Relaxed structures: amorphous B0.8Ba0.2O1.02N0.25 on 4H-SiC

The learned potential PET-MAD made the insulator by melting and quenching. DFT then relaxed each cell, the stacks only partly.

A periodic stack with two interfaces, and hydrogen caps where the channel is cut (B41Ba10C120H24N15O61Si120), relaxed in r2SCAN:
391
Lattice="9.2284 5.328 0 -9.2284 5.328 0 0 0 48.8954" pbc="T T T"
Si -1.518 2.646 -0.003
Si -4.62 2.742 -0.004
Si 4.557 2.668 0.004
Si -6.122 5.307 0.031
Si 6.083 5.336 0.024
Si -0.022 5.365 0
Si 3.115 5.378 0.029
Si -1.534 7.948 0.024
Si 1.545 8.014 0.048
C 1.541 4.468 0.547
C -3.083 1.788 0.6
C 0.034 1.803 0.624
C -1.555 4.441 0.553
C 7.66 4.434 0.552
C -7.726 4.471 0.587
C -3.102 7.102 0.556
C 3.083 7.137 0.637
C -4.619 4.449 0.741
C 4.596 4.432 0.678
C -6.153 7.087 0.664
C 0.006 7.117 0.675
Si -3.08 1.781 2.503
Si 0.014 1.78 2.511
Si -7.698 4.449 2.503
Si -1.545 4.437 2.487
Si 1.538 4.445 2.49
Si 4.611 4.436 2.536
Si 7.684 4.436 2.497
Si -6.151 7.097 2.525
Si -3.087 7.1 2.491
Si 0.003 7.105 2.537
Si 3.08 7.111 2.519
Si -4.612 4.441 2.553
C -1.538 0.888 3.142
C 1.538 0.888 3.142
C -6.152 3.552 3.142
C -3.076 3.552 3.142
C 0 3.552 3.142
C 3.076 3.552 3.142
C 6.152 3.552 3.142
C -4.614 6.216 3.142
C -1.538 6.216 3.142
C 1.538 6.216 3.142
C 4.614 6.216 3.142
C 0 8.88 3.142
Si -1.538 0.888 5.036
Si 1.538 0.888 5.036
Si -6.152 3.552 5.036
Si -3.076 3.552 5.036
Si 0 3.552 5.036
Si 3.076 3.552 5.036
Si 6.152 3.552 5.036
Si -4.614 6.216 5.036
Si -1.538 6.216 5.036
Si 1.538 6.216 5.036
Si 4.614 6.216 5.036
Si 0 8.88 5.036
C -3.076 1.776 5.666
C 0 1.776 5.666
C 3.076 1.776 5.666
C -7.69 4.44 5.666
C -4.614 4.44 5.666
C -1.538 4.44 5.666
C 1.538 4.44 5.666
C 4.614 4.44 5.666
C 7.69 4.44 5.666
C -3.076 7.104 5.666
C 0 7.104 5.666
C 3.076 7.104 5.666
Si -3.076 1.776 7.554
Si 0 1.776 7.554
Si 3.076 1.776 7.554
Si -7.69 4.44 7.554
Si -4.614 4.44 7.554
Si -1.538 4.44 7.554
Si 1.538 4.44 7.554
Si 4.614 4.44 7.554
Si 7.69 4.44 7.554
Si -3.076 7.104 7.554
Si 0 7.104 7.554
Si 3.076 7.104 7.554
C 0 0 8.178
C -4.614 2.664 8.178
C -1.538 2.664 8.178
C 1.538 2.664 8.178
C 4.614 2.664 8.178
C -6.152 5.328 8.178
C -3.076 5.328 8.178
C 0 5.328 8.178
C 3.076 5.328 8.178
C 6.152 5.328 8.178
C -1.538 7.992 8.178
C 1.538 7.992 8.178
Si 0 0 10.071
Si -4.614 2.664 10.071
Si -1.538 2.664 10.071
Si 1.538 2.664 10.071
Si 4.614 2.664 10.071
Si -6.152 5.328 10.071
Si -3.076 5.328 10.071
Si 0 5.328 10.071
Si 3.076 5.328 10.071
Si 6.152 5.328 10.071
Si -1.538 7.992 10.071
Si 1.538 7.992 10.071
C -3.076 1.776 10.702
C 0 1.776 10.702
C 3.076 1.776 10.702
C -7.69 4.44 10.702
C -4.614 4.44 10.702
C -1.538 4.44 10.702
C 1.538 4.44 10.702
C 4.614 4.44 10.702
C 7.69 4.44 10.702
C -3.076 7.104 10.702
C 0 7.104 10.702
C 3.076 7.104 10.702
H -3.076 1.776 11.772
H 0 1.776 11.772
H 3.076 1.776 11.772
H -7.69 4.44 11.772
H -4.614 4.44 11.772
H -1.538 4.44 11.772
H 1.538 4.44 11.772
H 4.614 4.44 11.772
H 7.69 4.44 11.772
H -3.076 7.104 11.772
H 0 7.104 11.772
H 3.076 7.104 11.772
H -3.076 1.776 15.632
H 0 1.776 15.632
H 3.076 1.776 15.632
H -7.69 4.44 15.632
H -4.614 4.44 15.632
H -1.538 4.44 15.632
H 1.538 4.44 15.632
H 4.614 4.44 15.632
H 7.69 4.44 15.632
H -3.076 7.104 15.632
H 0 7.104 15.632
H 3.076 7.104 15.632
C -3.076 1.776 16.702
C 0 1.776 16.702
C 3.076 1.776 16.702
C -7.69 4.44 16.702
C -4.614 4.44 16.702
C -1.538 4.44 16.702
C 1.538 4.44 16.702
C 4.614 4.44 16.702
C 7.69 4.44 16.702
C -3.076 7.104 16.702
C 0 7.104 16.702
C 3.076 7.104 16.702
Si 0 0 17.333
Si -4.614 2.664 17.333
Si -1.538 2.664 17.333
Si 1.538 2.664 17.333
Si 4.614 2.664 17.333
Si -6.152 5.328 17.333
Si -3.076 5.328 17.333
Si 0 5.328 17.333
Si 3.076 5.328 17.333
Si 6.152 5.328 17.333
Si -1.538 7.992 17.333
Si 1.538 7.992 17.333
C 0 0 19.227
C -4.614 2.664 19.227
C -1.538 2.664 19.227
C 1.538 2.664 19.227
C 4.614 2.664 19.227
C -6.152 5.328 19.227
C -3.076 5.328 19.227
C 0 5.328 19.227
C 3.076 5.328 19.227
C 6.152 5.328 19.227
C -1.538 7.992 19.227
C 1.538 7.992 19.227
Si -3.076 1.776 19.85
Si 0 1.776 19.85
Si 3.076 1.776 19.85
Si -7.69 4.44 19.85
Si -4.614 4.44 19.85
Si -1.538 4.44 19.85
Si 1.538 4.44 19.85
Si 4.614 4.44 19.85
Si 7.69 4.44 19.85
Si -3.076 7.104 19.85
Si 0 7.104 19.85
Si 3.076 7.104 19.85
C -3.076 1.776 21.738
C 0 1.776 21.738
C 3.076 1.776 21.738
C -7.69 4.44 21.738
C -4.614 4.44 21.738
C -1.538 4.44 21.738
C 1.538 4.44 21.738
C 4.614 4.44 21.738
C 7.69 4.44 21.738
C -3.076 7.104 21.738
C 0 7.104 21.738
C 3.076 7.104 21.738
Si -1.538 0.888 22.369
Si 1.538 0.888 22.369
Si -6.152 3.552 22.369
Si -3.076 3.552 22.369
Si 0 3.552 22.369
Si 3.076 3.552 22.369
Si 6.152 3.552 22.369
Si -4.614 6.216 22.369
Si -1.538 6.216 22.369
Si 1.538 6.216 22.369
Si 4.614 6.216 22.369
Si 0 8.88 22.369
C -1.538 0.888 24.262
C 1.538 0.888 24.262
C -6.152 3.552 24.262
C -3.076 3.552 24.262
C 0 3.552 24.262
C 3.076 3.552 24.262
C 6.152 3.552 24.262
C -4.614 6.216 24.262
C -1.538 6.216 24.262
C 1.538 6.216 24.262
C 4.614 6.216 24.262
C 0 8.88 24.262
Si -3.067 1.776 24.854
Si -0.009 1.781 24.925
Si -4.615 4.427 24.887
Si -1.516 4.447 24.904
Si 1.544 4.438 24.921
Si 4.613 4.429 24.87
Si -6.155 7.094 24.935
Si -3.073 7.094 24.878
Si -0.007 7.114 24.897
Si 3.07 7.098 24.865
Si -1.537 9.766 24.896
Si 1.532 9.767 24.886
C -3.054 1.773 26.7
C 4.624 4.394 26.733
C 3.05 7.077 26.718
C 1.513 9.764 26.749
C -0.029 1.793 26.838
C -4.605 4.385 26.781
C 1.571 4.433 26.843
C -1.469 4.475 26.815
C -3.073 7.054 26.758
C -0.026 7.145 26.796
C -1.55 9.76 26.788
C -6.151 7.059 26.91
Si 6.142 5.332 27.31
Si 4.609 7.891 27.319
Si -1.582 2.703 27.416
Si -6.174 5.215 27.421
Si -3.06 5.279 27.358
Si 3.134 5.316 27.396
Si -4.569 7.952 27.392
Si -1.592 7.999 27.413
Si 1.534 8.004 27.373
Si 1.512 2.651 27.517
Si 9.214 5.328 27.464
Si 0.094 5.413 27.467
O 5.915 5.45 28.933
O 4.627 7.526 28.916
O -6.214 4.75 29.016
O -3.064 5.065 29.005
O 9.188 5.325 29.048
O 3.457 5.409 29.032
O -4.297 7.916 29.048
O -1.937 2.921 29.066
O 0.416 5.769 29.072
O -1.871 8.031 29.071
N 1.668 7.952 29.125
N 1.456 2.706 29.213
B 4.698 6.16 29.443
B -2.828 3.843 29.599
B 2.652 8.895 29.656
B 1.14 6.746 29.768
B -3.079 8.011 29.781
B 0.604 2.416 30.172
O -3.474 3.643 30.805
Ba 7.669 5.224 30.86
O 4.914 6.093 30.889
O 3.303 8.708 30.856
Ba 3.375 3.465 31.009
O 1.249 6.58 31.119
O -3.137 8.216 31.109
B -4.741 3.942 31.248
N -0.052 2.166 31.305
B 4.316 6.353 32.097
B -0.819 2.838 32.25
O -0.848 4.227 32.344
O -4.874 4.801 32.319
B 1.804 6.11 32.291
N 3.122 5.795 32.585
O 5.082 7.112 32.999
N -1.671 2.08 33.216
B -0.436 5.109 33.247
B -3.069 2.527 33.302
O 2.265 2.374 33.361
N 0.797 5.835 33.355
B -4.319 4.714 33.547
B 1.298 1.594 33.592
O -3.306 3.809 33.812
N 0.349 0.768 34.036
B -1.059 0.966 33.955
Ba -2.637 7.901 34.064
B 0.044 6.612 34.331
O -1.132 5.665 34.357
O -4.81 5.594 34.455
O 7.322 5.355 34.554
O 0.06 7.787 34.88
O 5.194 4.459 34.977
Ba 2.624 4.395 35.145
B 6.029 5.49 35.123
Ba -7.244 4.239 35.764
B -4.669 6.104 35.804
O 5.795 6.675 35.801
O -5.02 3.041 36.214
O -3.399 6.378 36.202
Ba -2.292 3.926 36.324
B 4.512 7.085 36.376
O -5.801 6.284 36.494
O 0.408 3.616 36.862
N 3.722 6.086 37.047
B 4.058 5.149 37.911
B 0.657 3.333 38.081
O 4.292 4.173 38.687
O -3.112 4.053 38.839
Ba -4.242 6.675 38.792
B -3.188 2.889 39.345
O 0.866 3.036 39.273
O 6.04 7.016 39.701
O -2.514 7.929 40.265
O -6.062 5.558 40.405
O -0.383 6.946 40.843
Ba 5.412 4.808 41.041
B -1.435 7.814 41.015
B -5.784 6.347 41.334
B 0.819 7.015 41.584
N 1.663 5.962 41.817
Ba 1.155 3.447 41.919
N -5.487 7.418 42.067
O -1.311 8.738 42.147
O 1.037 8.286 42.209
N -3.559 3.408 42.443
N 3.973 6.724 42.522
B 4.735 7.759 42.492
B -0.026 8.98 42.604
B 2.782 5.957 42.695
B -2.383 3.107 42.968
B -4.639 7.614 43.2
N -1.158 2.777 43.336
O 4.801 3.64 43.555
O 2.763 4.922 43.644
O 0.047 9.987 43.554
B -8.123 5.507 43.865
O 0.764 1.494 43.997
O -6.828 5.15 43.997
N -3.912 6.65 43.969
B -0.582 1.86 44.201
B 3.759 4.289 44.453
B -4.323 5.597 44.601
B -6.204 4.212 44.803
Ba -2.307 9.069 45.043
O 2.307 8.421 45.124
O -1.2 1.2 45.266
O 3.079 3.286 45.282
N -4.866 4.518 45.261
O 4.631 5.169 45.286
O 0.225 7.306 45.555
B 1.407 7.919 45.976
B -0.934 1.314 46.609
B 3.088 2.907 46.563
B 4.586 5.361 46.614
B -0.422 6.838 46.702
B -4.679 4.432 46.805
O -0.291 0.245 47.225
O 1.882 2.668 47.239
O -3.447 5.154 47.247
O -1.374 2.427 47.262
O 4.315 2.783 47.259
O -4.641 3.031 47.292
O -5.897 5.145 47.337
O 5.841 5.338 47.265
O 3.396 5.464 47.297
O -0.104 5.643 47.255
O -1.364 7.711 47.254
O 1.548 8.015 47.324
Si -3.155 5.296 48.843
Si -0.039 0.048 48.876
Si 1.603 2.664 48.87
